Relaxed structures from a DFT study of these cases:
- bis(ethylcyclopentadienyl)ruthenium adsorbed on a full inhibitor layer of bis(dimethylamino)dimethylsilane (bound by SiMe2(NMe2)2 + H* → SiC4H12N* + C2H7N; 2.0 per nm²) on amorphous TiO2 with 4.1 OH per nm²
- the reaction O-[C4H12NSi]* + Ru(EtCp)2 → O-Ru(EtCp)* + [C4H12NSi]EtCp* (Ru(EtCp)2 = bis(ethylcyclopentadienyl)ruthenium) at a full inhibitor layer of bis(dimethylamino)dimethylsilane (bound by SiMe2(NMe2)2 + H* → SiC4H12N* + C2H7N; 2.0 per nm²) on amorphous TiO2 with 4.1 OH per nm²
- the reaction O-H* + Ru(EtCp)2 → O-Ru(EtCp)* + EtCpH (Ru(EtCp)2 = bis(ethylcyclopentadienyl)ruthenium) at a full inhibitor layer of bis(dimethylamino)dimethylsilane (bound by SiMe2(NMe2)2 + H* → SiC4H12N* + C2H7N; 2.0 per nm²) on amorphous TiO2 with 4.1 OH per nm²
- bis(ethylcyclopentadienyl)ruthenium adsorbed on a full inhibitor layer of bis(dimethylamino)dimethylsilane (bound by SiMe2(NMe2)2 + H* → SiC4H12N* + C2H7N; 2.0 per nm²), less one molecule per cell, on amorphous TiO2 with 4.1 OH per nm²
- the reaction O-H* + Ru(EtCp)2 → O-Ru(EtCp)* + EtCpH (Ru(EtCp)2 = bis(ethylcyclopentadienyl)ruthenium) at a full inhibitor layer of bis(dimethylamino)dimethylsilane (bound by SiMe2(NMe2)2 + H* → SiC4H12N* + C2H7N; 2.0 per nm²), less one molecule per cell, on amorphous TiO2 with 4.1 OH per nm²
- the reaction O-[C4H12NSi]* + Ru(EtCp)2 → O-Ru(EtCp)* + [C4H12NSi]EtCp* (Ru(EtCp)2 = bis(ethylcyclopentadienyl)ruthenium) at a full inhibitor layer of bis(dimethylamino)dimethylsilane (bound by SiMe2(NMe2)2 + H* → SiC4H12N* + C2H7N; 2.0 per nm²), less one molecule per cell, on amorphous TiO2 with 4.1 OH per nm²

They can include metastable forms and reference structures, such as a clean host or a free molecule. Learned potentials proposed many of the starting structures, and made any amorphous part.

A slab (C26H57N3O75RuSi3Ti36), relaxed in r2SCAN+rVV10 with the first 47 atoms held:
201
Lattice="13 0 0 -6.5 11.2583 0 0 0 32.5" pbc="T T F"
O 7.145 3.862 6
O -3.152 5.491 6.403
O 4.19 3.112 6.476
O 3.922 0.177 6.751
Ti 8.773 4.061 6.781
O -2.293 8.465 6.923
O 9.6 2.466 7.042
Ti 5.65 3.967 7.07
Ti -2.344 6.75 7.476
Ti 3.905 1.723 7.724
O 5.365 5.664 7.66
Ti -2.189 10.043 7.885
O -0.652 6.258 7.987
Ti 9.406 1.253 8.396
O 8.118 4.448 8.43
O 4.618 8.38 8.356
O 4.009 11.092 8.418
O 5.609 2.754 8.466
O 7.615 0.843 8.588
O 2.293 1.978 8.579
O -0.467 9.516 8.633
O -3.709 9.711 8.83
Ti 5.281 6.845 9.042
O 4.681 0.531 9.054
O -3.212 6.684 9.059
O 7.301 7.459 9.077
O 1.489 4.777 9.332
O 6.505 10.214 9.358
Ti 4.756 9.804 9.48
Ti 6.247 1.338 9.596
Ti 8.244 5.801 9.605
Ti 0.101 5.889 9.558
Ti -5.105 9.102 9.731
O 9.809 2.031 9.945
O 3.756 6.204 9.909
Ti 1.299 1.832 10.098
Ti 0.307 9.35 10.187
O 2.165 9.78 10.227
O -0.526 1.768 10.281
O 6.402 5.481 10.282
O 0.693 7.411 10.531
Ti 2.87 4.807 10.566
O -1.097 5.112 10.661
O 4.293 3.589 10.766
O 5.373 8.192 10.752
O -0.17 11.157 10.923
O 1.778 0.325 10.963
O 6.803 2.593 11.058
Ti 10.987 1.412 11.199
O 8.899 5.047 11.161
O 1.808 3.08 11.345
O 4.398 10.713 11.272
Ti 5.807 4.252 11.438
O -4.417 8.703 11.4
O -1.34 8.968 11.355
Ti -2.45 4.936 11.831
Ti 2.668 10.138 11.94
O 10.666 3.043 12.146
O 1.949 5.525 12.103
O 8.803 0.706 12.174
Ti 1.53 7.315 12.3
Ti -2.885 8.554 12.282
O 4.676 5.63 12.352
Ti 5.082 7.537 12.377
O 3.143 8.145 12.354
O 0.966 9.336 12.435
O -2.432 6.764 12.494
Ti 2.182 0.07 12.72
Ti 7.483 1.86 12.672
Ti -0.722 10.376 12.701
O -2.687 10.512 12.786
O 6.805 6.987 13.027
O 11.92 1.194 13.085
Ti 1.854 3.38 13.217
O 6.269 3.894 13.306
O 6.248 0.784 13.425
O 5.469 8.98 13.524
O -5.558 10.312 13.53
O 2.181 1.633 13.588
O -2.172 4.759 13.777
Ti -1.513 2.972 13.882
O 0.568 6.953 13.925
O 0.237 3.597 13.952
H 0.265 6.035 14.01
O -3.783 8.196 14.014
Ti 5.471 10.837 13.978
O 8.371 2.641 14.098
Ti 7.297 8.352 14.065
Ti 4.717 5.013 14.166
O -0.883 9.349 14.231
O 3.584 10.585 14.168
O 3.196 4.05 14.265
Ti -2.939 6.451 14.38
O 4.25 6.738 14.661
H 7.168 0.392 14.776
Ti 7.445 4.192 14.973
O 8.59 5.574 15.066
H 3.188 0.611 15.417
O 10.693 2.426 15.392
H -2.584 10.26 15.378
O 7.851 0.354 15.478
O -1.712 6.983 15.471
Ti -0.167 8.229 15.481
O 5.87 4.882 15.601
O 1.551 8.925 15.574
O 6.084 11.171 15.611
O 6.715 7.951 15.736
Ti 2.83 10.163 15.802
Ti 8.978 1.847 15.925
H 0.621 4.628 16.004
C -3.088 10.989 16.015
Ti 4.992 7.485 16.172
H 2.396 6.136 16.274
H 0.453 2.453 16.408
H 2.152 2.04 16.462
O 7.878 3.185 16.469
H -1.022 5.043 16.51
O 4.115 9.019 16.483
N -4.291 10.404 16.587
H -3.447 8.483 16.703
Si 0.751 0.013 16.805
H 4.124 0.022 16.804
C 0.026 5.082 16.797
C 1.184 1.829 16.919
N 0.459 6.461 17.003
O 9.62 0.418 17.058
C 1.909 6.46 17.199
O -0.651 8.788 17.206
C -3.955 9.212 17.342
H 3.942 3.703 17.403
H 10.019 3.993 17.372
H 2.278 7.453 17.445
H 6.669 1.19 17.532
H 11.773 1.969 17.48
H 5.663 3.393 17.567
H 0.175 4.482 17.705
O 4.76 6.564 17.733
H -2.712 6.438 17.762
H -4.839 8.739 17.758
H 7.608 4.981 17.871
H 7.363 6.734 17.936
H 1.239 2.153 17.963
H 2.195 5.769 17.998
C 4.773 3.701 18.114
Si -0.481 7.456 18.134
H 1.413 10.178 18.075
C 10.282 3.415 18.242
H -3.26 9.459 18.159
H 6.247 9.494 18.17
C 11.272 2.395 18.332
C 6.378 10.571 18.283
H 5.372 10.987 18.335
C 7.148 0.928 18.462
C 7.55 5.838 18.544
C -2.092 6.692 18.619
Ru 9.343 1.534 18.95
H 4.55 2.957 18.885
Si 4.949 5.391 18.866
C 0.973 10.774 18.872
H 8.522 5.978 19.016
H -1.927 5.797 19.222
H -2.644 7.409 19.233
H 0.057 10.246 19.172
H -6.086 10.751 19.219
H 3.462 8.861 19.273
C 7.25 1.779 19.565
H 6.877 2.793 19.642
C 9.745 3.572 19.552
N 6.531 5.621 19.571
H 1.474 8.063 19.58
C 11.388 1.956 19.678
C 0.48 7.646 19.716
H 8.951 4.245 19.834
H 2.762 5.026 19.962
H 4.557 10.039 19.955
C 1.894 11.071 20.04
H 12.074 1.216 20.056
C 3.691 5.525 20.247
H 0.601 6.648 20.152
H 6.557 7.663 20.218
C 3.762 9.341 20.207
H -0.06 8.255 20.445
C 10.451 2.707 20.455
H 3.447 6.55 20.526
C 8.003 1.071 20.558
C 6.655 6.636 20.609
H 4.18 8.576 20.863
C 2.62 10.075 20.893
H 4.072 5.008 21.132
H 7.643 6.564 21.081
H 1.893 9.354 21.283
H 5.902 6.494 21.385
H 8.23 1.43 21.55
H 3.015 10.604 21.768
C 10.368 2.725 21.95
H 8.335 3.511 22.132
H 9.596 4.73 22.214
H 10.194 1.715 22.333
H -1.638 3.003 22.318
C 9.343 3.709 22.503
H 9.315 3.666 23.592

A slab (C19H47N3O75RuSi3Ti36), relaxed in r2SCAN+rVV10 with the first 47 atoms held:
184
Lattice="13 0 0 -6.5 11.2583 0 0 0 32.5" pbc="T T F"
O 7.145 3.862 6
O -3.152 5.491 6.403
O 4.19 3.112 6.476
O 3.922 0.177 6.751
Ti 8.773 4.061 6.781
O -2.293 8.465 6.923
O 9.6 2.466 7.042
Ti 5.65 3.967 7.07
Ti -2.344 6.75 7.476
Ti 3.905 1.723 7.724
O 5.365 5.664 7.66
Ti -2.189 10.043 7.885
O -0.652 6.258 7.987
Ti 9.406 1.253 8.396
O 8.118 4.448 8.43
O 4.618 8.38 8.356
O 4.009 11.092 8.418
O 5.609 2.754 8.466
O 7.615 0.843 8.588
O 2.293 1.978 8.579
O -0.467 9.516 8.633
O -3.709 9.711 8.83
Ti 5.281 6.845 9.042
O 4.681 0.531 9.054
O -3.212 6.684 9.059
O 7.301 7.459 9.077
O 1.489 4.777 9.332
O 6.505 10.214 9.358
Ti 4.756 9.804 9.48
Ti 6.247 1.338 9.596
Ti 8.244 5.801 9.605
Ti 0.101 5.889 9.558
Ti -5.105 9.102 9.731
O 9.809 2.031 9.945
O 3.756 6.204 9.909
Ti 1.299 1.832 10.098
Ti 0.307 9.35 10.187
O 2.165 9.78 10.227
O -0.526 1.768 10.281
O 6.402 5.481 10.282
O 0.693 7.411 10.531
Ti 2.87 4.807 10.566
O -1.097 5.112 10.661
O 4.293 3.589 10.766
O 5.373 8.192 10.752
O -0.17 11.157 10.923
O 1.778 0.325 10.963
O 6.789 2.581 11.058
Ti 10.988 1.423 11.199
O 8.898 5.037 11.155
O 1.804 3.082 11.341
O -1.359 8.977 11.327
O 4.397 10.723 11.276
Ti 5.812 4.254 11.441
O -4.414 8.719 11.413
Ti -2.454 4.944 11.83
Ti 2.662 10.151 11.956
O 1.956 5.512 12.11
O 8.765 0.722 12.151
O 10.683 3.053 12.15
Ti 1.51 7.304 12.309
Ti -2.872 8.567 12.296
O 4.694 5.586 12.385
Ti 5.071 7.499 12.359
O 3.128 8.116 12.366
O 0.949 9.343 12.436
O -2.453 6.767 12.503
Ti 2.167 0.096 12.723
Ti 7.446 1.862 12.682
Ti -0.737 10.391 12.671
O -2.701 10.556 12.763
O 6.816 6.984 12.965
O 11.933 1.203 13.085
Ti 1.86 3.415 13.21
O 6.35 3.869 13.301
O 6.226 0.777 13.437
O 5.448 8.944 13.509
O -5.591 10.325 13.521
O 2.134 1.655 13.587
O -2.192 4.765 13.78
Ti -1.463 2.999 13.879
O 0.49 6.897 13.884
Ti 5.449 10.812 13.914
O 0.263 3.682 13.982
H 0.209 5.97 13.959
O -3.773 8.208 14.024
Ti 7.316 8.359 13.982
O 3.516 10.527 14
O 8.382 2.575 14.144
O -1.013 9.279 14.143
O 3.237 4.014 14.245
Ti 4.781 4.928 14.208
Ti -2.962 6.44 14.392
O 4.368 6.639 14.726
H 7.103 0.358 14.897
Ti 7.499 4.119 15.045
O 8.524 5.589 15.018
O 10.771 2.449 15.383
Ti -0.285 8.223 15.419
O 1.51 8.827 15.376
O 7.838 0.307 15.536
O -1.738 6.944 15.519
H -2.904 10.806 15.496
Ti 2.747 10.071 15.611
O 5.932 11.109 15.59
O 5.88 4.61 15.672
O 6.794 8.033 15.681
H 2.839 1.099 15.898
Ti 9.066 1.819 15.852
Ti 5.088 7.57 16.137
H 1.001 2.375 16.206
H 1.961 5.544 16.228
C 3.124 0.129 16.299
O 4.056 9.013 16.387
O 8.133 3.176 16.558
H -0.283 4.838 16.595
H -3.591 8.793 16.628
O 9.78 0.332 16.825
H 2.511 7.119 16.8
N -4.522 10.672 16.845
Si 0.409 0.084 16.919
O -0.631 9.033 17.045
H 3.889 0.278 17.072
C 0.552 1.929 17.097
C 1.901 6.259 17.056
H -0.44 2.372 17.205
N 0.511 6.678 17.245
C -4.115 9.388 17.386
C -0.331 5.499 17.466
H -1.37 5.787 17.609
O 5.116 6.737 17.73
H -4.97 8.809 17.725
H 1.171 2.204 17.956
H 8.027 5.222 17.976
H 2.315 5.778 17.953
H 8.887 6.757 18.076
H 10.58 3.725 18.228
H 6.096 3.853 18.154
Si 0.111 8.129 18.192
H -3.415 9.53 18.222
H 4.891 10.491 18.172
H 0.012 4.93 18.342
H 2.544 8.756 18.275
H 6.214 9.47 18.435
C 5.987 10.538 18.351
Ru 10.294 0.943 18.621
H 4.452 3.979 18.745
C 8.383 5.983 18.672
H 8.138 2.781 18.882
C 1.643 8.96 18.857
H 1.484 10.044 18.862
C 10.369 2.994 18.995
C 5.489 4.24 18.975
Si 5.664 6.086 19.138
H -2.029 7.386 19.213
C 9.072 2.484 19.336
H 9.138 5.516 19.323
H 6.235 10.993 19.311
N 7.294 6.522 19.462
C -1.071 7.757 19.579
C 11.337 2.338 19.835
H -0.593 2.476 19.791
H 5.774 3.73 19.9
H 1.841 8.649 19.886
H -4.737 8.323 20.008
H -1.268 8.677 20.138
H 7.33 0.586 20.333
H 3.548 6.436 20.319
H -0.66 7.026 20.28
C 9.245 1.494 20.369
C 4.576 6.76 20.498
C 7.741 7.467 20.459
H 4.571 7.854 20.507
C 10.641 1.437 20.687
C 8.148 0.741 21.042
H 6.901 7.852 21.036
H 8.445 6.995 21.161
H 2.009 11.01 21.337
H 11.092 0.754 21.393
H 4.872 6.408 21.489
H 7.266 2.49 21.984
C 7.635 1.502 22.268
H 6.82 0.958 22.746
H 8.431 1.641 23.002

A slab (C12H39N3O75Si3Ti36), relaxed in r2SCAN+rVV10 with the first 47 atoms held:
168
Lattice="13 0 0 -6.5 11.2583 0 0 0 30" pbc="T T F"
O 7.145 3.862 6
O -3.152 5.491 6.403
O 4.19 3.112 6.476
O 3.922 0.177 6.751
Ti 8.773 4.061 6.781
O -2.293 8.465 6.923
O 9.6 2.466 7.042
Ti 5.65 3.967 7.07
Ti -2.344 6.75 7.475
Ti 3.905 1.723 7.724
O 5.365 5.664 7.66
Ti -2.189 10.043 7.885
O -0.652 6.258 7.987
Ti 9.406 1.253 8.396
O 8.118 4.448 8.43
O 4.618 8.38 8.356
O 4.009 11.092 8.418
O 5.609 2.754 8.466
O 7.615 0.843 8.588
O 2.293 1.978 8.579
O -0.467 9.516 8.633
O -3.709 9.711 8.83
Ti 5.281 6.845 9.042
O 4.681 0.531 9.054
O -3.212 6.684 9.059
O 7.301 7.459 9.077
O 1.489 4.777 9.332
O 6.505 10.214 9.357
Ti 4.756 9.804 9.48
Ti 6.247 1.338 9.596
Ti 8.244 5.801 9.605
Ti 0.101 5.889 9.558
Ti -5.105 9.102 9.731
O 9.809 2.031 9.945
O 3.756 6.204 9.909
Ti 1.299 1.832 10.098
Ti 0.307 9.35 10.187
O 2.165 9.78 10.227
O -0.526 1.768 10.281
O 6.402 5.481 10.282
O 0.693 7.411 10.531
Ti 2.87 4.807 10.566
O -1.097 5.112 10.661
O 4.293 3.589 10.766
O 5.373 8.192 10.752
O -0.17 11.157 10.923
O 1.778 0.325 10.963
O 6.78 2.579 11.061
Ti 10.989 1.42 11.196
O 8.898 5.031 11.153
O 1.805 3.086 11.333
O -1.364 8.974 11.319
O 4.393 10.724 11.268
Ti 5.805 4.262 11.445
O -4.412 8.73 11.416
Ti -2.456 4.942 11.83
Ti 2.671 10.135 11.951
O 8.767 0.713 12.147
O 10.697 3.05 12.149
O 1.957 5.509 12.11
Ti 1.506 7.304 12.31
Ti -2.87 8.57 12.301
O 4.692 5.598 12.384
Ti 5.078 7.515 12.368
O 3.127 8.119 12.368
O 0.948 9.335 12.428
O -2.458 6.764 12.504
Ti 2.163 0.098 12.725
Ti 7.436 1.828 12.66
Ti -0.74 10.374 12.676
O -2.703 10.565 12.755
O 6.812 7.002 12.975
O 11.929 1.197 13.1
Ti 1.856 3.431 13.199
O 6.337 3.881 13.306
O 6.239 0.75 13.46
O 5.45 8.968 13.516
O 2.136 1.67 13.567
O -5.593 10.347 13.561
O -2.221 4.753 13.785
Ti -1.464 3.001 13.881
H 0.214 5.941 13.946
O 0.484 6.873 13.875
O 0.251 3.694 13.96
O -3.782 8.211 14.025
Ti 7.309 8.372 14.01
O 3.521 10.537 14.007
Ti 5.461 10.827 13.964
O 8.38 2.582 14.109
O -1.042 9.227 14.102
O 3.222 4.032 14.244
Ti 4.763 4.949 14.209
Ti -2.982 6.441 14.386
O 4.359 6.658 14.724
H 7.08 0.338 14.982
Ti 7.469 4.137 15.023
O 8.486 5.602 14.992
O 1.482 8.833 15.323
O 10.778 2.429 15.394
Ti -0.301 8.194 15.416
H -2.809 10.587 15.415
O -1.764 6.931 15.518
O 7.854 0.316 15.575
Ti 2.727 10.051 15.594
H 2.954 0.918 15.703
O 5.866 4.62 15.671
O 6.771 8.028 15.694
O 5.929 11.144 15.657
Ti 9.046 1.858 15.77
H 1.187 2.355 16.14
H 2.124 5.783 16.213
Ti 5.062 7.577 16.159
C -3.287 11.226 16.166
H -0.086 4.804 16.425
O 4.035 9.038 16.394
O 8.152 3.173 16.523
H -3.57 8.663 16.718
N -4.462 10.571 16.722
O 9.803 0.346 16.831
Si 0.531 0.088 16.921
H 3.962 0.155 16.948
H 10.766 0.314 16.911
C 0.758 1.928 17.048
H 2.49 7.307 17.031
O -0.665 9.024 17.014
C 1.92 6.387 17.102
H -0.208 2.411 17.209
N 0.486 6.683 17.185
C -0.249 5.417 17.316
H -1.317 5.589 17.417
C -4.111 9.334 17.395
O 5.078 6.719 17.723
H -4.999 8.81 17.742
H 1.418 2.182 17.882
H 2.265 5.827 17.982
H 8.644 6.476 18.043
H 5.913 3.708 18.142
H 7.867 4.892 18.102
H 0.112 4.851 18.184
Si -0.048 8.057 18.192
H -3.45 9.531 18.252
H 5.841 9.631 18.308
H 2.219 9.105 18.403
C 6.189 10.657 18.439
H 4.21 3.972 18.471
C 8.22 5.717 18.718
H 5.319 11.254 18.729
C 5.217 4.137 18.864
H -2.272 7.222 18.871
Si 5.513 5.952 19.129
C 1.379 8.866 19.059
H 9.035 5.334 19.348
H -6.112 10.674 19.279
C -1.37 7.551 19.39
N 7.15 6.25 19.539
H 1.039 9.8 19.513
H 5.313 3.588 19.804
H 8.046 8.136 19.926
H 1.766 8.229 19.859
H -1.039 6.743 20.047
H -1.643 8.402 20.019
H 3.382 6.327 20.28
C 4.413 6.64 20.468
C 7.603 7.277 20.451
H 4.423 7.732 20.483
H 8.375 6.879 21.123
H 6.781 7.645 21.064
H 4.693 6.277 21.459

A slab (C26H57N3O75RuSi3Ti36), relaxed in r2SCAN+rVV10 with the first 47 atoms held:
201
Lattice="13 0 0 -6.5 11.2583 0 0 0 32.5" pbc="T T F"
O 7.145 3.862 6
O -3.152 5.491 6.403
O 4.19 3.112 6.476
O 3.922 0.177 6.751
Ti 8.773 4.061 6.781
O -2.293 8.465 6.923
O 9.6 2.466 7.042
Ti 5.65 3.967 7.07
Ti -2.344 6.75 7.476
Ti 3.905 1.723 7.724
O 5.365 5.664 7.66
Ti -2.189 10.043 7.885
O -0.652 6.258 7.987
Ti 9.406 1.253 8.396
O 8.118 4.448 8.43
O 4.618 8.38 8.356
O 4.009 11.092 8.418
O 5.609 2.754 8.466
O 7.615 0.843 8.588
O 2.293 1.978 8.579
O -0.467 9.516 8.633
O -3.709 9.711 8.83
Ti 5.281 6.845 9.042
O 4.681 0.531 9.054
O -3.212 6.684 9.059
O 7.301 7.459 9.077
O 1.489 4.777 9.332
O 6.505 10.214 9.358
Ti 4.756 9.804 9.48
Ti 6.247 1.338 9.596
Ti 8.244 5.801 9.605
Ti 0.101 5.889 9.558
Ti -5.105 9.102 9.731
O 9.809 2.031 9.945
O 3.756 6.204 9.909
Ti 1.299 1.832 10.098
Ti 0.307 9.35 10.187
O 2.165 9.78 10.227
O -0.526 1.768 10.281
O 6.402 5.481 10.282
O 0.693 7.411 10.531
Ti 2.87 4.807 10.566
O -1.097 5.112 10.661
O 4.293 3.589 10.766
O 5.373 8.192 10.752
O -0.17 11.157 10.923
O 1.778 0.325 10.963
O 6.784 2.599 11.053
Ti 10.986 1.402 11.187
O 8.916 5.04 11.153
O 1.807 3.081 11.337
O 4.407 10.713 11.254
O -4.458 8.711 11.425
O -1.335 8.948 11.376
Ti 5.799 4.273 11.451
Ti -2.438 4.94 11.839
Ti 2.681 10.108 11.951
O 8.805 0.699 12.139
O 1.964 5.5 12.113
O 10.71 3.045 12.153
Ti 1.496 7.299 12.312
Ti -2.89 8.545 12.265
O 4.673 5.609 12.394
Ti 5.065 7.518 12.36
O 3.147 8.114 12.383
O 0.978 9.333 12.445
O -2.436 6.751 12.512
Ti 7.447 1.792 12.608
Ti 2.185 0.068 12.722
Ti -0.722 10.315 12.782
O -2.715 10.485 12.773
O 6.803 6.954 12.992
O 11.965 1.165 13.067
Ti 1.924 3.393 13.201
O 6.328 3.927 13.319
O 6.235 0.776 13.443
O 2.283 1.643 13.544
O 5.496 8.953 13.509
O -5.566 10.341 13.607
Ti -1.414 2.976 13.844
O -2.08 4.772 13.804
O 0.43 6.95 13.809
H 0.108 6.036 13.856
O 8.387 2.611 14.038
O 0.325 3.564 13.991
O -3.751 8.187 14.009
Ti 7.333 8.329 13.986
O 3.566 10.499 13.974
Ti 5.49 10.817 13.957
Ti 4.794 4.97 14.222
O 3.267 4.037 14.262
O -0.91 9.406 14.292
Ti -2.893 6.455 14.409
H 7.121 0.317 14.825
O 4.368 6.667 14.789
Ti 7.498 4.154 14.994
O 8.573 5.588 14.98
H -3.231 10.868 15.212
O 10.798 2.378 15.332
O 7.903 0.289 15.417
O 1.549 8.788 15.443
O -1.764 7.026 15.606
Ti 2.776 10.018 15.57
Ti 9.059 1.847 15.664
O 5.916 4.649 15.692
O 6.842 8.011 15.699
Ti -0.28 8.298 15.746
O 5.878 11.197 15.67
H 0.481 5.04 15.815
H 1.953 6.027 15.766
H 3.341 1.886 15.879
Ti 5.122 7.577 16.19
H -4.099 9.728 16.243
C -3.61 10.704 16.227
H 1.821 2.585 16.379
C 1.2 5.585 16.423
O 4.123 9.05 16.384
O 8.177 3.138 16.467
H -1.612 4.387 16.536
N 1.971 0.49 16.639
C 2.556 1.822 16.637
O 9.761 0.338 16.81
H 10.724 0.334 16.893
H -2.735 10.651 16.883
Si 0.333 0.224 17.012
H 1.708 4.874 17.087
H -0.287 2.637 17.197
H -2.916 5.356 17.187
N 0.528 6.658 17.186
O -0.626 9.148 17.19
H 7.477 0.331 17.425
C -1.986 4.852 17.445
H 2.326 7.743 17.42
H 5.1 1.49 17.509
H 2.988 2.09 17.612
H -3.362 7.79 17.574
O 5.054 6.758 17.792
C -0.29 1.766 17.851
H 7.072 9.145 17.913
C 1.547 7.307 18.043
H -2.229 4.044 18.141
H 11.692 1.65 18.231
H 8.108 5.576 18.234
H 5.488 9.837 18.25
C 6.556 10.065 18.194
C 6.899 0.48 18.318
C 5.615 1.05 18.347
Si -0.771 6.004 18.254
H 4.632 3.855 18.357
H 6.963 4.247 18.383
C -2.887 8.082 18.503
H 1.085 8.1 18.635
H 0.353 1.975 18.711
H 2.015 6.573 18.705
H 3.138 4.61 18.894
C 7.549 4.963 18.958
H -3.983 9.899 19.009
Ru -1.001 10.156 18.956
H 0.736 4.225 19.074
H 2.484 10.096 19.145
C 4.188 4.459 19.152
C -1.818 7.287 19.177
C -3.19 9.201 19.232
H 6.886 10.356 19.195
Si 5.097 6.079 19.29
H 9.659 1.221 19.522
H 8.28 4.397 19.551
C 0.104 4.971 19.562
C 0.747 11.22 19.608
C 5.108 0.878 19.68
N 6.701 5.767 19.819
H -2.393 6.534 19.769
H 4.142 1.205 20.035
C 2.078 10.663 19.988
H 4.237 3.893 20.085
H -0.643 4.415 20.134
H 8.04 7.401 20.076
C -1.274 8.301 20.174
H 0.727 5.521 20.266
H 3.254 7.413 20.267
C 9.556 0.524 20.356
C -2.283 9.294 20.358
C 6.131 0.254 20.466
C 4.308 7.261 20.503
H 4.793 8.24 20.46
H 10.543 0.117 20.587
C 7.46 6.67 20.657
H 1.967 9.966 20.823
H 0.598 7.533 20.897
H 9.204 1.086 21.224
H 8.172 6.102 21.272
H 6.805 7.219 21.333
C -0.336 7.944 21.291
H -2.473 9.866 21.257
H 6.075 0.026 21.521
H 4.373 6.893 21.529
H -1.213 6.023 21.83
H -0.057 8.866 21.812
C -0.949 6.971 22.301
H -1.859 7.392 22.735
H -0.253 6.753 23.114
